Relaxed structures: Im-3m K(100) on P21/c Ba2Bi2O5(011)

5 cells of K(100) on 2 of Ba2Bi2O5(011), with [01-1] along [100]; the film is strained by +4.8% and −4.2% in the plane and +0.4% along its normal. The learned potential PET-MAD placed the film on the substrate, for up to three pairs of terminations. DFT then relaxed up to 6 Å on each side of the interface, with the rest of the substrate held and the rest of the film rigid, and the same atoms of each slab alone.

The interface (Ba32Bi32K25O80), relaxed in r2SCAN+rVV10:
169
Lattice="7.3395 0 0 2.2348 19.2342 0 0 0 43.2" pbc="T T F"
Bi 5.075 7.876 6.701
Bi 6.193 17.493 6.701
O 3.095 3.049 7.107
O 3.855 9.493 7.09
O 4.212 12.666 7.107
O 4.972 19.11 7.09
Ba 1.453 7.407 7.263
Ba 2.571 17.024 7.263
O 0.737 5.003 7.562
O 1.855 14.62 7.562
Bi 4.454 1.679 7.657
Ba 0.883 2.091 7.75
Bi 5.571 11.296 7.657
Ba 2 11.708 7.75
O 3.856 6.729 7.855
O 4.973 16.346 7.855
O 6.433 8.232 8.241
O 7.55 17.849 8.241
O 5.772 3.212 8.608
O 6.889 12.829 8.608
Ba 3.237 4.606 9.17
Bi 6.885 4.982 9.219
Ba 4.354 14.223 9.17
Bi 8.002 14.599 9.219
O 0.466 0.103 9.372
O 1.583 9.72 9.372
O 3.475 1.536 9.529
O 4.593 11.153 9.529
O 1.349 6.823 9.867
Ba 3.912 8.562 9.945
O 2.466 16.44 9.867
Ba 5.029 18.18 9.945
O 0.916 3.787 10.211
O 2.034 13.404 10.211
Bi 7.625 8.51 10.406
Bi 8.743 18.127 10.406
Bi 4.978 1.915 11.303
Bi 6.095 11.532 11.303
O 4.225 6.627 11.614
O 5.343 16.244 11.614
Ba 1.321 1.837 11.774
O 3.883 3.645 11.771
Ba 2.439 11.454 11.774
O 5 13.262 11.771
O 1.781 8.732 12.123
O 2.898 18.349 12.123
O 3.658 0.747 12.406
O 4.776 10.364 12.406
Bi 5.538 5.274 12.465
Ba 1.88 5.733 12.496
Bi 6.656 14.891 12.465
Ba 2.997 15.35 12.496
O 6.222 2.215 13.189
O 6.781 7.023 13.189
O 7.339 11.832 13.189
O 7.898 16.64 13.189
Ba 4.342 8.313 13.882
Bi 8.023 8.772 13.913
Ba 5.459 17.93 13.882
Bi 9.141 18.39 13.913
O 1.446 3.682 13.972
O 2.564 13.299 13.972
O 4.441 5.314 14.255
O 5.559 14.931 14.255
O 1.222 0.784 14.607
Ba 3.783 2.592 14.604
O 2.339 10.401 14.607
Ba 4.901 12.209 14.604
O 2.005 7.447 14.797
O 3.122 17.064 14.797
Bi 7.464 2.516 15.058
Bi 8.582 12.133 15.058
Bi 6.097 5.614 15.999
Bi 7.214 15.231 15.999
O 4.217 0.683 16.26
O 5.334 10.3 16.26
Ba 2.439 5.539 16.454
O 5 7.346 16.451
Ba 3.556 15.156 16.454
O 6.118 16.963 16.451
O 1.781 2.816 16.803
O 2.898 12.433 16.803
O 4.776 4.449 17.085
Bi 6.656 8.975 17.144
O 5.893 14.066 17.085
Bi 7.773 18.592 17.144
Ba 2.997 9.435 17.176
Ba 4.115 19.052 17.176
O 6.781 1.107 17.868
O 7.339 5.916 17.868
O 7.898 10.724 17.868
O 8.457 15.533 17.868
Ba 4.342 2.397 18.561
Bi 0.684 2.857 18.593
Ba 5.459 12.014 18.561
Bi 1.801 12.474 18.593
O 2.564 7.383 18.651
O 3.681 17 18.651
O 5.559 9.015 18.934
O 6.676 18.633 18.934
O 2.36 4.47 19.257
Ba 4.898 6.246 19.26
O 3.461 14.1 19.256
Ba 6 15.881 19.268
O 1.998 1.523 19.459
O 3.117 11.157 19.491
Bi 1.264 6.195 19.738
Bi 2.365 15.827 19.731
Bi 7.151 9.295 20.643
Bi 8.216 18.915 20.684
O 5.314 4.335 20.917
O 6.355 13.952 20.967
Ba 3.474 9.18 21.108
Ba 4.547 18.853 21.138
O 4.879 1.386 21.181
O 5.99 10.963 21.189
O 2.977 6.455 21.437
O 4.033 16.063 21.492
Bi 6.649 3.033 21.843
O 5.869 8.12 21.766
Ba 4.016 13.097 21.835
O 6.89 17.757 21.754
Ba 2.963 3.521 21.867
Bi 7.703 12.64 21.86
O 7.846 4.812 22.547
O 8.433 9.762 22.591
O 8.913 14.412 22.559
O 7.168 0.069 22.652
Ba 5.266 5.991 23.118
Ba 6.341 15.706 23.095
Bi 1.67 6.6 23.193
Bi 2.765 16.182 23.246
O 2.326 1.453 23.274
O 5.608 3.074 23.607
O 3.564 11.242 23.593
O 6.695 12.63 23.66
Ba 5.907 9.968 23.791
Ba 4.736 0.622 23.885
O 3.532 8.321 23.874
O 4.522 17.853 23.947
O 2.936 5.278 24.144
O 4.031 14.837 24.207
Bi 1.057 0.245 24.425
Bi 2.236 9.859 24.469
K 0.839 3.748 25.05
K 1.678 13.329 25.007
K 5.007 12.883 25.522
K 3.481 6.846 26.217
K 4.407 16.544 26.315
K 4.134 3.117 28.25
K 7.254 7.718 28.184
K 0.358 0.133 28.428
K 3.392 11.018 28.773
K 7.413 15.213 28.757
K 0.425 3.579 31.2
K 3.808 7.426 31.2
K 7.19 11.273 31.2
K 3.234 15.12 31.2
K 6.616 18.966 31.2
K 4.096 3.574 33.86
K 7.478 7.421 33.86
K 3.522 11.267 33.86
K 6.904 15.114 33.86
K 2.948 18.961 33.86
K 0.426 3.578 36.521
K 3.809 7.425 36.521
K 7.192 11.271 36.521
K 3.235 15.118 36.521
K 6.618 18.965 36.521

The strained slab of Im-3m K(100) alone (K25), relaxed in r2SCAN+rVV10:
25
Lattice="7.3395 0 0 2.2348 19.2342 0 0 0 24" pbc="T T F"
K 7.742 3.522 6.68
K 3.784 7.358 6.678
K 7.168 11.212 6.671
K 3.197 15.066 6.659
K 6.588 18.911 6.669
K 4.053 3.517 9.395
K 7.436 7.372 9.39
K 3.483 11.232 9.381
K 6.854 15.052 9.381
K 2.898 18.904 9.387
K 7.707 3.525 12.02
K 3.75 7.372 12.02
K 7.133 11.219 12.02
K 3.176 15.066 12.02
K 6.559 18.912 12.02
K 4.038 3.52 14.68
K 7.421 7.367 14.68
K 3.464 11.213 14.68
K 6.847 15.06 14.68
K 2.89 18.907 14.68
K 7.708 3.524 17.341
K 3.751 7.37 17.341
K 7.134 11.217 17.341
K 3.177 15.064 17.341
K 6.56 18.911 17.341
